Relaxed point defects in BaKInPtTe4 (I4/mcm)

Each is one defect in a periodic cell, named by the atoms that it adds and removes. Nearby atoms may have rearranged, and its site needn't be the most stable one. Unless it was free, the lattice is the bulk crystal's, which may come from another functional.

Ba in place of one Te atom (Ba7In6K6Pt6Te23, charge +3, atomic moments summing to 0.7 μB), relaxed in r2SCAN:
48
Lattice="4.1346 4.1346 7.7479 -8.2693 8.2693 0 -12.4039 -4.1346 7.7479" pbc="T T T"
K -0.26 0.131 0.077
Te -7.012 5.441 1.953
In -4.093 0.127 3.778
Ba -8.265 0.079 3.888
In -8.361 4.062 3.992
Ba -4.34 4.135 3.965
Ba -8.338 8.064 4.011
In -4.191 8.195 4.085
Te -10.872 1.715 5.654
Te -1.504 5.382 5.792
Te -13.71 7.021 5.786
Te -2.766 1.408 5.882
Te 1.245 2.574 5.889
Te -6.938 2.74 6.033
Te -15.302 2.916 6.03
Te -5.605 6.821 6.035
Te -9.814 -2.769 6.11
Te -9.716 5.418 6.059
Pt -11.262 -0.649 6.723
K -7.918 -0.371 7.746
Pt -4.125 0.079 7.738
Pt -0.083 4.081 7.66
K -12.763 4.537 7.729
K -16.283 -0.206 7.754
K -4.178 4.13 7.811
K -8.388 8.181 7.835
Pt -8.27 4.122 7.889
Pt -16.631 4.227 7.938
Pt -4.246 8.187 7.894
Te -12.789 -0.522 8.882
Ba -10.323 2.062 9.014
Te -1.365 5.554 9.504
Te -6.934 11.073 9.547
Te -2.769 1.461 9.573
Te -6.921 2.666 9.71
Te -15.222 2.799 9.714
Te -5.595 6.86 9.71
Te -13.686 7.062 9.714
Te -9.679 5.411 9.81
Te -17.958 5.496 9.841
In -12.304 -0.008 11.64
Ba -8.338 8.379 11.574
In -12.34 8.511 11.699
Ba -12.708 4.451 11.817
Ba -8.077 -0.335 11.859
In -8.255 3.933 11.893
Te -10.282 2.161 12.735
Te -15.228 5.419 13.884

Ba in place of one Te atom (Ba7In6K6Pt6Te23, charge +1, atomic moments summing to 0.6 μB), loosely relaxed in r2SCAN:
48
Lattice="4.1346 4.1346 7.7479 -8.2693 8.2693 0 -12.4039 -4.1346 7.7479" pbc="T T T"
K -3.979 4.051 0.078
Te -1.087 3.055 1.888
Te -6.921 5.478 1.903
In -4.027 0.111 3.824
In -8.293 4.111 3.886
Ba -4.027 4.143 3.868
In -4.115 8.296 3.937
Ba -8.27 8.376 3.871
Te -11.085 1.343 5.672
Te -13.694 6.966 5.764
Te -9.616 -2.748 5.936
Te -2.742 1.388 5.95
Te -6.946 2.722 5.907
Te -15.162 2.778 5.949
Te -9.683 5.449 5.912
Te -1.426 5.455 5.945
Te -5.513 6.898 5.9
Te 1.339 2.683 5.97
Pt -12.528 -0.067 7.432
K -7.881 -0.316 7.659
K -12.718 4.486 7.66
K -12.472 -3.969 7.836
Pt -8.403 3.993 7.753
K -4.191 4.123 7.756
Pt 0.006 4.134 7.784
Pt -16.48 4.204 7.795
K -8.292 8.196 7.763
Pt -4.18 8.222 7.815
Pt -12.395 8.268 7.754
Ba -10.577 1.786 8.972
Te -2.755 1.376 9.583
Te -7.058 2.568 9.598
Te -15.112 2.827 9.642
Te -9.841 5.323 9.597
Te -1.35 5.544 9.606
Te -17.844 5.591 9.644
Te -5.557 6.851 9.637
Te -6.847 11.066 9.614
Te -13.723 6.947 9.706
In -8.417 3.979 11.635
Ba -4.126 4.131 11.569
Ba -8.271 8.277 11.568
In -12.017 0.344 11.734
In -12.329 8.336 11.677
Ba -8.158 -0.201 11.887
Ba -12.609 4.229 11.875
Te -9.935 2.471 13.345
Te -15.192 5.474 13.8

Ba in place of one Te atom (Ba7In6K6Pt6Te23, charge -1, atomic moments summing to 0.6 μB), relaxed in r2SCAN:
48
Lattice="4.1346 4.1346 7.7479 -8.2693 8.2693 0 -12.4039 -4.1346 7.7479" pbc="T T T"
K -0.148 0.151 0.016
Te -1.121 2.993 1.794
Te -6.918 5.424 1.885
In -4.098 0.033 3.811
Ba -8.316 8.41 3.796
Ba -8.243 0.065 3.928
In -8.339 4.118 3.926
Ba -4.1 4.087 3.851
In -4.12 8.194 3.944
Te -9.962 5.807 5.401
Te -10.992 1.48 5.846
Te -1.434 5.416 5.793
Te -13.776 6.94 5.801
Te -2.854 1.422 5.909
Te -5.55 6.838 5.908
Te -9.599 -2.86 5.995
Te 1.313 2.627 5.957
Te -15.18 2.738 5.959
Te -7.219 2.881 6.171
Pt -8.939 4.424 7.521
K -12.529 4.316 7.6
K -7.99 -0.34 7.7
Pt -0.053 4.11 7.697
K -8.389 8.007 7.703
Pt -12.422 8.241 7.737
Pt -12.159 0.291 7.818
K -4.321 4.049 7.8
Pt -16.476 4.118 7.833
Pt -4.189 8.154 7.818
Ba -10.05 2.077 9.214
Te -1.4 5.499 9.546
Te -6.95 11.05 9.54
Te -2.764 1.33 9.573
Te -13.713 6.834 9.635
Te -15.088 2.74 9.674
Te -17.847 5.513 9.671
Te -5.579 6.81 9.65
Te -9.815 5.451 9.764
Te -6.676 2.343 10.105
Ba -8.343 8.242 11.528
In -11.989 0.234 11.574
In -12.391 8.29 11.647
In -8.198 4.089 11.694
Ba -12.601 4.238 11.811
Ba -8.119 -0.314 11.896
Te -9.935 2.432 13.099
Te -15.181 5.385 13.806
K -12.194 3.914 15.477

Ba in place of one Te atom (Ba7In6K6Pt6Te23, charge -3, atomic moments summing to 0.6 μB), relaxed in r2SCAN:
48
Lattice="4.1346 4.1346 7.7479 -8.2693 8.2693 0 -12.4039 -4.1346 7.7479" pbc="T T T"
Te -6.933 5.391 1.834
Te -1.569 2.662 2.261
In -4.077 0.065 3.739
Ba -8.272 8.328 3.75
In -8.383 4.127 3.869
Ba -4.251 4.062 3.894
In -4.139 8.113 3.922
Ba -8.3 0.172 4.077
Te -10.039 5.828 5.284
Te -1.408 5.474 5.714
Te 1.332 2.746 5.839
Te -13.787 6.971 5.779
Te -2.875 1.399 5.897
Te -15.119 2.695 5.912
Te -5.599 6.809 5.916
Te -9.585 -2.968 5.956
Te -7.223 2.971 6.155
Te -11.089 0.882 6.7
Pt -8.798 4.78 7.413
K -12.781 -3.487 7.626
Pt -0.088 4.122 7.632
K -12.45 4.295 7.558
K -8.349 8.186 7.622
Pt -4.17 -0.02 7.718
K -8.065 -0.505 7.758
Pt -16.476 4.007 7.795
K -4.306 4.052 7.827
Pt -4.215 8.126 7.791
Pt -11.87 -0.097 8.948
Ba -9.574 2.416 9.149
Te -1.473 5.482 9.495
Te -6.976 11.043 9.459
Te -2.746 1.347 9.558
Te -17.885 5.392 9.62
Te -9.851 5.654 9.64
Te -13.741 6.816 9.614
Te -15.112 2.632 9.656
Te -5.653 6.773 9.666
Te -6.47 2.424 10.159
Ba -8.386 8.257 11.443
In -11.91 0.43 11.477
In -7.856 4.606 11.62
In -12.362 8.254 11.598
Ba -12.612 4.234 11.689
Ba -8.136 -0.341 11.77
Te -9.811 2.596 12.698
Te -15.205 5.373 13.719
K -11.989 3.769 15.388

Ba in place of one K atom (Ba7In6K5Pt6Te24, charge +1), relaxed in r2SCAN:
48
Lattice="4.1346 4.1346 7.7479 -8.2693 8.2693 0 -12.4039 -4.1346 7.7479" pbc="T T T"
Te -1.349 2.752 1.877
Te -6.89 5.522 1.863
In -4.125 0.033 3.882
Ba -12.406 4.116 3.887
Ba -4.123 4.141 3.877
In -8.286 4.156 3.881
In -4.16 8.247 3.865
Ba -8.275 8.264 4.017
Te -9.639 -2.791 5.872
Te -11.044 1.333 5.883
Te -2.76 1.382 5.908
Te -15.188 2.764 5.897
Te -6.898 2.788 5.873
Te 1.392 2.761 5.89
Te -9.651 5.496 5.91
Te -1.343 5.5 5.884
Te -13.76 6.906 5.872
Te -5.489 6.917 5.92
Pt -12.399 -0.05 7.735
K -8.252 -0.005 7.683
Pt -16.571 4.117 7.745
K -12.401 4.13 7.736
Pt -8.265 4.131 7.741
K -4.13 4.135 7.744
Pt 0.041 4.146 7.735
Pt -12.4 8.266 7.739
K -8.279 8.266 7.796
Pt -4.131 8.311 7.752
Te -11.044 1.35 9.563
Te -2.772 1.354 9.608
Te -15.187 2.763 9.597
Te -6.88 2.767 9.573
Te -17.92 5.503 9.591
Te -9.635 5.474 9.609
Te -1.339 5.504 9.583
Te -13.771 6.882 9.569
Te -5.489 6.929 9.6
Te -6.894 11.052 9.611
Ba -8.255 0 11.46
In -12.37 0.017 11.617
Ba -12.402 4.124 11.604
In -8.245 4.107 11.602
Ba -4.127 4.149 11.596
In -12.41 8.231 11.598
Te -9.638 2.739 13.619
Te -15.184 5.509 13.608
K -12.395 4.136 15.489
Ba -16.535 8.264 15.491

Ba in place of one In atom (Ba7In5K6Pt6Te24, charge -1), relaxed in r2SCAN:
48
Lattice="4.1346 4.1346 7.7479 -8.2693 8.2693 0 -12.4039 -4.1346 7.7479" pbc="T T T"
K -4.158 4.165 0.005
K -8.246 8.235 0.008
Te -1.558 2.569 1.585
Te -6.913 5.486 1.846
Ba -8.27 0.018 3.885
In -4.135 -0.002 3.878
Ba -12.386 4.134 3.88
In -8.278 4.124 3.868
Ba -4.147 4.103 3.856
Ba -8.288 8.242 3.868
In -4.142 8.261 3.892
Te -9.622 -2.754 5.911
Te -11.041 1.366 5.856
Te -2.757 1.381 5.883
Te -15.16 2.782 5.906
Te -6.91 2.769 5.897
Te -9.635 5.487 5.896
Te -13.767 6.906 5.911
Te -5.523 6.885 5.879
Te 1.541 2.56 6.162
Te -1.579 5.674 6.174
Pt -12.406 -0.009 7.719
K -8.219 -0.011 7.741
K -12.409 4.174 7.738
Pt -4.14 8.261 7.74
Pt -4.119 0.014 7.751
Pt -16.532 4.141 7.763
K -4.165 4.119 7.757
Pt -0.036 4.094 7.773
Pt -8.247 4.155 7.751
K -8.276 8.238 7.762
Te -10.822 1.565 9.293
Te -2.754 1.379 9.606
Te -15.163 2.772 9.628
Te -6.863 2.789 9.606
Te -17.904 5.506 9.629
Te -9.618 5.532 9.604
Te -1.413 5.465 9.639
Te -13.742 6.925 9.619
Te -5.501 6.9 9.595
Te -6.933 10.991 9.644
Ba -12.39 0.031 11.612
Ba -8.251 0.017 11.63
In -8.272 4.13 11.611
Ba -12.384 4.162 11.633
In -12.379 8.3 11.637
Te -9.651 2.752 13.594
Te -15.161 5.503 13.621

Pt in place of one Te atom (Ba6In6K6Pt7Te23, charge -2), loosely relaxed in r2SCAN:
48
Lattice="4.1346 4.1346 7.7479 -8.2693 8.2693 0 -12.4039 -4.1346 7.7479" pbc="T T T"
Te -6.894 5.494 1.788
Te -1.404 2.729 2.067
In -4.151 -0.023 3.843
In -8.273 4.133 3.792
Ba -4.116 4.111 3.857
Ba -8.295 8.283 3.871
Te -6.925 2.734 5.796
Te -9.669 5.468 5.813
Te -9.672 -2.76 5.893
Te -2.824 1.311 5.915
Te 1.328 2.748 5.863
Te -15.188 2.757 5.902
Te -1.374 5.452 5.867
Te -13.804 6.888 5.851
Te -5.511 6.897 5.851
Te -10.842 1.608 6.84
Pt -8.346 4.036 7.659
Pt -16.552 4.147 7.746
K -4.194 4.084 7.717
Pt -0.039 4.082 7.728
K -8.335 8.182 7.75
Pt -4.129 8.266 7.691
K -8.127 -0.153 7.767
K -12.577 4.341 7.778
Pt -12.464 8.226 7.767
Pt -12.48 -0.058 7.921
Pt -10.976 1.472 9.512
Te -6.969 2.647 9.479
Te -9.727 5.368 9.523
Te -5.517 6.88 9.538
Te -2.792 1.318 9.614
Te -15.185 2.752 9.587
Te -17.941 5.502 9.607
Te -1.412 5.46 9.583
Te -6.946 10.976 9.596
Te -13.812 6.89 9.686
In -12.147 0.249 11.465
Ba -8.415 0.164 11.558
Ba -12.239 3.971 11.559
Ba -4.273 4.136 11.601
In -16.514 4.158 11.607
In -7.807 4.524 11.631
Ba -8.252 8.077 11.647
In -12.429 8.257 11.656
Te -9.44 2.97 13.537
Te -15.149 5.516 13.593
K -8.412 0.106 15.454
K -12.278 3.995 15.458

Pt in place of one Te atom (Ba6In6K6Pt7Te23, charge -4), loosely relaxed in r2SCAN:
48
Lattice="4.1346 4.1346 7.7479 -8.2693 8.2693 0 -12.4039 -4.1346 7.7479" pbc="T T T"
Te -6.881 5.521 1.777
Te -1.531 2.598 2.085
In -4.116 -0.001 3.847
In -8.259 4.166 3.79
Ba -4.097 4.146 3.853
Ba -8.269 8.307 3.858
Te -9.701 -2.705 5.813
Te -15.162 2.745 5.848
Te -6.9 2.758 5.782
Te -9.633 5.506 5.822
Te -13.782 6.894 5.841
Te -5.492 6.911 5.838
Te -2.792 1.333 5.909
Te 1.322 2.701 5.931
Te -1.412 5.44 5.927
Te -10.909 1.57 7.022
K -8.107 -0.148 7.742
Pt -8.23 4.14 7.656
K -4.167 4.099 7.713
Pt -16.551 4.185 7.723
Pt -4.12 8.272 7.692
Pt -0.051 4.052 7.777
K -12.538 4.384 7.782
Pt -12.444 8.242 7.762
K -8.295 8.197 7.755
Pt -12.644 -0.193 7.93
Te -6.871 2.726 9.46
Te -9.61 5.455 9.547
Pt -11.14 1.335 9.626
Te -2.759 1.322 9.62
Te -15.183 2.767 9.595
Te -1.42 5.476 9.62
Te -17.969 5.557 9.612
Te -5.494 6.875 9.558
Te -6.921 10.946 9.641
Te -13.806 6.895 9.673
Ba -8.63 0.351 11.366
Ba -12.14 3.797 11.405
In -12.285 0.085 11.53
Ba -4.231 4.133 11.59
In -16.505 4.216 11.585
In -7.775 4.462 11.747
Ba -8.241 8.017 11.69
In -12.437 8.25 11.653
Te -9.543 2.875 13.457
Te -15.144 5.524 13.603
K -8.364 0.147 15.379
K -12.257 4.037 15.393

Pt in place of one Te atom (Ba6In6K6Pt7Te23, charge -1, atomic moments summing to 0.6 μB), relaxed in r2SCAN:
48
Lattice="4.1346 4.1346 7.7479 -8.2693 8.2693 0 -12.4039 -4.1346 7.7479" pbc="T T T"
Te -6.91 5.492 1.843
Te -1.404 2.726 2.042
In -4.142 -0.01 3.812
In -8.272 4.133 3.863
Ba -4.118 4.113 3.866
Ba -8.292 8.279 3.869
Te 1.347 2.799 5.796
Te -1.327 5.474 5.797
Te -13.782 6.896 5.842
Te -9.655 -2.77 5.882
Te -2.81 1.322 5.888
Te -6.921 2.741 5.878
Te -15.19 2.762 5.885
Te -9.665 5.465 5.888
Te -5.502 6.902 5.879
Te -10.927 1.495 6.592
Pt -16.545 4.142 7.743
K -4.156 4.112 7.73
Pt -0.014 4.115 7.674
K 4.048 4.183 7.73
Pt -12.438 8.235 7.744
K -8.298 8.223 7.738
K 0.06 8.177 7.719
Pt -4.141 8.26 7.739
K -8.153 -0.105 7.776
Pt -8.333 4.053 7.752
K -12.534 4.273 7.773
Pt -12.498 -0.091 7.883
Pt -10.971 1.465 9.381
Te -1.399 5.471 9.547
Te -2.785 1.339 9.593
Te -6.951 2.719 9.594
Te -15.184 2.755 9.588
Te -9.687 5.405 9.603
Te -17.924 5.505 9.598
Te -13.798 6.89 9.643
Te -5.519 6.884 9.601
Te -6.932 11.003 9.553
In -12.131 0.265 11.366
Ba -8.367 0.08 11.587
Ba -12.313 4.019 11.567
In -16.524 4.149 11.614
Ba -4.208 4.144 11.631
Ba -8.262 8.18 11.638
In -12.42 8.262 11.625
In -8.012 4.365 11.742
Te -9.546 2.851 13.601
Te -15.173 5.495 13.635

Pt in place of one Te atom (Ba6In6K6Pt7Te23, charge -3, atomic moments summing to 0.7 μB), loosely relaxed in r2SCAN:
48
Lattice="4.1346 4.1346 7.7479 -8.2693 8.2693 0 -12.4039 -4.1346 7.7479" pbc="T T T"
Te -6.885 5.521 1.776
Te -1.496 2.633 2.085
In -8.258 4.156 3.785
In -4.133 -0.004 3.86
Ba -4.11 4.124 3.853
Ba -8.291 8.295 3.865
Te -6.916 2.757 5.794
Te -9.639 5.493 5.814
Te -5.489 6.914 5.833
Te -9.672 -2.743 5.868
Te -2.811 1.328 5.93
Te -15.175 2.748 5.882
Te 1.317 2.712 5.919
Te -1.411 5.436 5.911
Te -13.794 6.889 5.851
Te -10.886 1.563 6.97
Pt -8.259 4.125 7.663
K -4.18 4.102 7.724
Pt -16.545 4.159 7.734
K -8.297 8.203 7.747
Pt -4.122 8.279 7.687
K -8.1 -0.132 7.754
Pt -0.058 4.063 7.762
K -12.533 4.362 7.78
Pt -12.458 8.232 7.771
Pt -12.59 -0.167 7.936
Te -6.891 2.717 9.474
Te -9.644 5.461 9.529
Te -5.506 6.891 9.547
Pt -11.084 1.348 9.597
Te -2.783 1.321 9.622
Te -15.181 2.755 9.574
Te -17.954 5.525 9.584
Te -1.422 5.463 9.613
Te -6.943 10.969 9.627
Te -13.813 6.891 9.675
Ba -8.568 0.29 11.421
Ba -12.125 3.819 11.433
In -12.25 0.128 11.52
Ba -4.266 4.147 11.603
In -16.5 4.195 11.58
In -7.797 4.511 11.688
Ba -8.23 8.063 11.663
In -12.438 8.243 11.655
Te -9.497 2.905 13.462
Te -15.152 5.527 13.588
K -8.389 0.14 15.41
K -12.262 4.011 15.408

Pt in place of one K atom (Ba6In6K5Pt7Te24, charge +3), relaxed in r2SCAN:
48
Lattice="4.1346 4.1346 7.7479 -8.2693 8.2693 0 -12.4039 -4.1346 7.7479" pbc="T T T"
Te -8.374 6.277 1.114
Te -5.392 1.491 2.058
Te -0.942 2.975 2.22
In -4.674 7.977 3.378
Ba -8.115 -0.039 3.885
Ba -8.374 8.321 3.927
Ba -12.393 3.955 3.967
In -8.389 4.025 3.982
Ba -3.742 4.09 4.005
In -4.098 0.126 4.103
Te -5.689 6.627 5.681
Te -6.794 2.821 5.886
Te -10.861 1.325 5.96
Te -2.574 1.392 6.018
Te -9.652 5.448 5.981
Te -13.675 6.864 5.962
Te -1.164 5.646 6.116
Te 1.816 3.21 6.307
Pt -4.608 8.374 7.344
Pt -16.681 3.835 7.438
K -8.234 -0.096 7.794
K -12.433 3.968 7.765
Pt -8.169 4.133 7.793
K -3.991 4.156 7.799
K -8.237 8.061 7.801
Pt -12.255 8.226 7.764
K -1.039 8.675 7.804
Pt -12.015 0.082 8.021
Pt 0.161 4.294 7.972
Te -18.515 5.072 8.848
Te -15.399 2.536 9.387
Te -13.712 6.838 9.534
Te -5.403 6.965 9.502
Te -2.57 1.344 9.579
Te -6.727 2.803 9.585
Te -7.073 10.921 9.714
Te -10.717 1.596 9.781
Te -9.53 5.345 9.752
Ba -12.533 4.125 11.539
In -12.177 8.114 11.471
Ba -8.013 0.184 11.718
In -8.097 3.963 11.78
In -11.986 0.304 11.885
Te -15.7 5.334 13.05
Te -5.238 1.336 13.353
Te -10.974 6.611 13.501
Te -9.175 2.6 14.212
Pt -8.471 0.225 15.266

Pt in place of one K atom (Ba6In6K5Pt7Te24, charge +1), relaxed in r2SCAN:
48
Lattice="4.1346 4.1346 7.7479 -8.2693 8.2693 0 -12.4039 -4.1346 7.7479" pbc="T T T"
Te -1.339 2.836 1.762
Te -7.028 5.461 1.812
Ba -8.178 8.208 3.595
Ba -8.243 -0.072 3.909
In -4.13 0.187 3.856
Ba -12.386 4.061 3.923
In -8.313 4.086 3.886
Ba -4.273 4.182 3.854
Te -1.513 5.509 5.726
Te -13.632 6.936 5.84
Te -5.589 6.91 5.831
Te -9.549 -2.82 5.893
Te -10.976 1.346 5.878
Te -2.656 1.441 5.853
Te -15.138 2.702 5.878
Te -6.919 2.72 5.9
Te -9.64 5.434 5.946
Te 1.522 3.039 6.152
Pt -16.484 4.072 7.738
K -4.193 4.136 7.742
Pt -0.293 4.229 7.72
K -8.259 8.212 7.694
Pt -4.226 8.21 7.731
Pt -12.26 8.296 7.699
K -0.137 8.259 7.734
K -8.209 -0.083 7.777
Pt -12.328 0.102 7.8
Pt -8.272 4.043 7.783
K -12.422 4.094 7.763
Pt 2.494 4.923 7.827
Te -6.894 11.337 9.443
Te -2.644 1.372 9.583
Te -15.169 2.698 9.611
Te -6.855 2.665 9.601
Te -17.853 5.469 9.563
Te -1.556 5.584 9.633
Te -13.663 6.936 9.551
Te -5.586 6.879 9.616
Te -10.91 1.389 9.662
Te -9.608 5.382 9.681
In -8.14 4.025 11.636
In -16.518 4.122 11.604
Ba -12.467 4.175 11.604
In -12.302 8.275 11.599
In -12.249 0.045 11.669
Ba -8.11 -0.035 11.787
Te -15.234 5.464 13.678
Te -9.625 2.814 13.88

Pt in place of one K atom (Ba6In6K5Pt7Te24, charge +2, atomic moments summing to 0.7 μB), relaxed in r2SCAN:
48
Lattice="4.1346 4.1346 7.7479 -8.2693 8.2693 0 -12.4039 -4.1346 7.7479" pbc="T T T"
Te -7.891 6.079 1.086
Te -5.487 1.576 2.048
Te -11.244 6.878 2.116
Te -0.92 2.98 2.288
In -4.682 7.974 3.364
In -8.363 4.178 3.849
Ba -8.489 8.237 3.791
Ba -8.18 0.01 3.87
Ba -3.787 4.091 3.992
In -4.246 0.109 4.082
Te -5.751 6.648 5.631
Te -6.859 2.877 5.826
Te -10.922 1.313 5.979
Te -2.671 1.376 5.982
Te -9.667 5.463 5.966
Te -13.794 6.872 5.99
Te -1.15 5.619 6.096
Te 1.856 3.173 6.477
Pt -4.524 8.279 7.317
Pt -16.635 3.86 7.435
K -8.212 8.221 7.742
K -0.81 8.619 7.713
K -8.247 -0.024 7.806
K -12.415 4.003 7.751
Pt -8.201 4.143 7.776
K -4.017 4.169 7.78
Pt -12.338 8.226 7.768
Pt 0.131 4.34 8.04
Pt -12.006 0.056 8.068
Te -18.449 5.111 8.87
Te -15.357 2.547 9.386
Te -2.619 1.333 9.549
Te -5.445 6.972 9.473
Te -6.765 2.805 9.58
Te -13.764 6.831 9.559
Te -9.554 5.359 9.74
Te -10.707 1.571 9.829
Ba -12.556 4.101 11.505
In -12.192 8.116 11.458
Ba -8.279 8.16 11.664
Ba -8.003 0.145 11.775
In -8.151 3.947 11.79
In -11.9 0.231 11.98
Te -15.652 5.281 13.032
Te -5.232 1.345 13.351
Te -10.963 6.613 13.475
Te -9.142 2.515 14.302
Pt -8.349 0.129 15.359

Pt in place of one Ba atom (Ba5In6K6Pt7Te24, charge +2, atomic moments summing to 1.4 μB), loosely relaxed in r2SCAN:
48
Lattice="4.1346 4.1346 7.7479 -8.2693 8.2693 0 -12.4039 -4.1346 7.7479" pbc="T T T"
K -8.159 8.01 0.339
Te -6.846 5.183 1.802
Te -0.957 2.621 1.872
Pt 1.073 1.971 3.468
In -4.034 -0.082 3.874
Ba -8.274 -0.033 3.891
Ba -4.109 4.023 3.946
In -8.303 4.062 3.877
In -4.28 8.171 3.928
Te -9.691 -2.813 5.91
Te -11.073 1.424 5.857
Te -15.253 2.738 5.868
Te -6.892 2.749 5.922
Te -9.724 5.26 5.946
Te -1.409 5.526 5.873
Te -5.558 6.77 5.92
Te -13.81 6.875 5.852
Te -2.826 1.274 5.954
Te 1.275 2.637 5.973
K -8.354 8.098 7.48
Pt -4.245 -0.028 7.746
K -8.247 0.107 7.723
Pt -16.656 4.02 7.726
K -12.603 4.134 7.738
Pt -0.066 4.124 7.714
Pt -4.197 8.148 7.74
Pt -12.289 0.002 7.766
Pt -8.283 4.093 7.775
K -4.123 4.114 7.79
Te -10.987 1.535 9.539
Te -17.695 5.626 9.54
Te -7.011 10.97 9.498
Te -2.862 1.338 9.573
Te -15.297 2.686 9.628
Te -9.701 5.47 9.6
Te -1.319 5.475 9.614
Te -5.571 6.84 9.615
Te -13.867 6.867 9.614
Te -6.914 2.779 9.653
Ba -8.371 8.25 11.486
In -12.332 0.304 11.608
In -8.332 4.143 11.639
Ba -12.481 4.2 11.6
In -12.483 8.265 11.6
Ba -8.301 0.015 11.724
Te -15.267 5.431 13.64
Te -9.588 2.753 13.725
K -12.325 4.052 15.452

Pt in place of one Ba atom (Ba5In6K6Pt7Te24, charge +3, atomic moments summing to 0.7 μB), relaxed in r2SCAN:
48
Lattice="4.1346 4.1346 7.7479 -8.2693 8.2693 0 -12.4039 -4.1346 7.7479" pbc="T T T"
K -7.979 7.654 0.666
Te -6.549 4.229 1.622
Te -0.818 2.551 1.809
Pt 1.126 1.996 3.533
In -8.374 3.819 3.856
In -4.358 8.255 3.929
In -3.911 -0.03 4.013
Ba -4.056 4.11 4.077
Te -11.079 1.485 5.819
Te -9.649 5.291 5.844
Te -1.401 5.676 5.801
Te -5.784 6.804 5.779
Te -6.882 2.694 5.915
Te -15.261 2.785 5.896
Te -13.803 6.935 5.858
Te -9.742 -2.819 5.952
Te -2.823 1.419 6.037
Te 1.259 2.764 6.045
K -8.422 8.179 7.488
Pt -4.232 7.884 7.646
K -16.038 -0.051 7.709
Pt -12.239 0.012 7.725
K -8.269 0.134 7.731
Pt -8.284 4.09 7.711
K -12.596 4.17 7.722
Pt -0.127 4.363 7.681
Pt -4.276 0.05 7.773
Pt -16.687 4.044 7.752
K -4.202 4.161 7.797
Te -10.994 1.562 9.519
Te -9.702 5.503 9.53
Te -17.705 5.71 9.52
Te -7.153 11.135 9.475
Te -2.897 1.376 9.618
Te -6.945 2.785 9.62
Te -1.413 5.535 9.648
Te -5.723 6.769 9.553
Te -13.873 6.898 9.615
Te -15.337 2.743 9.676
Ba -8.432 8.281 11.471
In -12.34 0.32 11.571
In -8.332 4.204 11.581
Ba -12.467 4.258 11.59
In -12.524 8.282 11.633
Ba -4.235 4.024 11.693
Ba -8.307 0.03 11.787
Te -9.493 2.749 13.658
Te -15.288 5.355 13.675

Pt in place of one Ba atom (Ba5In6K6Pt7Te24, charge +1, atomic moments summing to 0.7 μB), relaxed in r2SCAN:
48
Lattice="4.1346 4.1346 7.7479 -8.2693 8.2693 0 -12.4039 -4.1346 7.7479" pbc="T T T"
K -8.165 8.039 0.34
Te -6.859 5.213 1.818
Te -1.012 2.625 1.898
Pt 1.065 1.985 3.46
In -3.99 -0.051 3.881
In -8.347 4.111 3.892
In -4.268 8.165 3.931
Ba -4.138 4.023 3.956
Te -13.786 6.897 5.841
Te -9.684 -2.816 5.908
Te -11.077 1.379 5.86
Te -15.233 2.722 5.872
Te -6.94 2.747 5.902
Te -9.713 5.37 5.934
Te -1.412 5.531 5.873
Te -5.55 6.773 5.93
Te -2.84 1.357 5.96
Te 1.247 2.604 5.968
K -8.386 8.101 7.483
Pt -4.234 -0.012 7.75
K -8.221 0.089 7.715
Pt -16.638 4.02 7.718
K -12.537 4.144 7.708
Pt -0.06 4.123 7.71
Pt -4.187 8.158 7.737
Pt -12.31 -0.049 7.759
Pt -8.328 4.058 7.766
K -4.174 4.089 7.798
Te -11 1.509 9.513
Te -17.694 5.614 9.544
Te -7 10.972 9.501
Te -2.835 1.325 9.588
Te -15.274 2.696 9.625
Te -9.693 5.452 9.611
Te -1.314 5.47 9.615
Te -5.562 6.842 9.61
Te -13.836 6.857 9.614
Te -6.925 2.741 9.654
Ba -8.321 8.25 11.509
In -12.344 0.306 11.601
In -8.327 4.106 11.644
Ba -4.156 4.114 11.635
Ba -12.464 4.191 11.598
In -12.461 8.257 11.606
Ba -8.289 0.014 11.715
Te -15.255 5.44 13.636
Te -9.612 2.704 13.717
K -12.347 4.056 15.464

Pt in place of one In atom (Ba6In5K6Pt7Te24, charge +1), relaxed in r2SCAN:
48
Lattice="4.1346 4.1346 7.7479 -8.2693 8.2693 0 -12.4039 -4.1346 7.7479" pbc="T T T"
Te -1.136 2.974 1.878
Te -6.891 5.513 1.858
Te -5.468 1.442 1.96
Te -10.961 6.955 1.967
In -8.266 4.149 3.865
Pt -0.009 4.12 3.889
Ba -4.091 4.168 3.908
Ba -8.24 8.318 3.914
In -4.127 0.018 3.966
Te -11.012 1.393 5.782
Te -9.652 -2.789 5.879
Te -15.183 2.753 5.873
Te -6.9 2.772 5.869
Te 1.185 2.993 5.888
Te -1.129 5.324 5.881
Te -9.639 5.504 5.878
Te -13.78 6.89 5.923
Te -5.483 6.922 5.901
Te -2.756 1.385 5.959
Pt -12.38 0.013 7.585
K -16.529 0.036 7.747
K -8.277 -0.028 7.718
K -20.631 4.134 7.745
Pt -16.544 4.121 7.73
K -12.427 4.106 7.718
Pt -8.316 4.086 7.723
K -4.16 4.128 7.784
Pt -12.411 8.262 7.774
K -8.279 8.255 7.78
Pt -4.134 8.272 7.756
Pt 0.073 4.214 7.934
Te -2.773 1.363 9.616
Te -6.963 2.701 9.568
Te -15.174 2.767 9.578
Te -9.698 5.44 9.566
Te -17.901 5.49 9.574
Te -13.784 6.88 9.612
Te -5.508 6.905 9.611
Te -11.242 1.154 9.653
Ba -8.273 -0.03 11.606
In -16.541 4.128 11.592
Ba -12.425 4.113 11.601
In -8.28 4.12 11.568
Ba -4.131 4.107 11.619
In -12.421 8.252 11.614
Ba -8.296 8.274 11.61
Te -9.649 2.747 13.586
Te -15.189 5.473 13.635
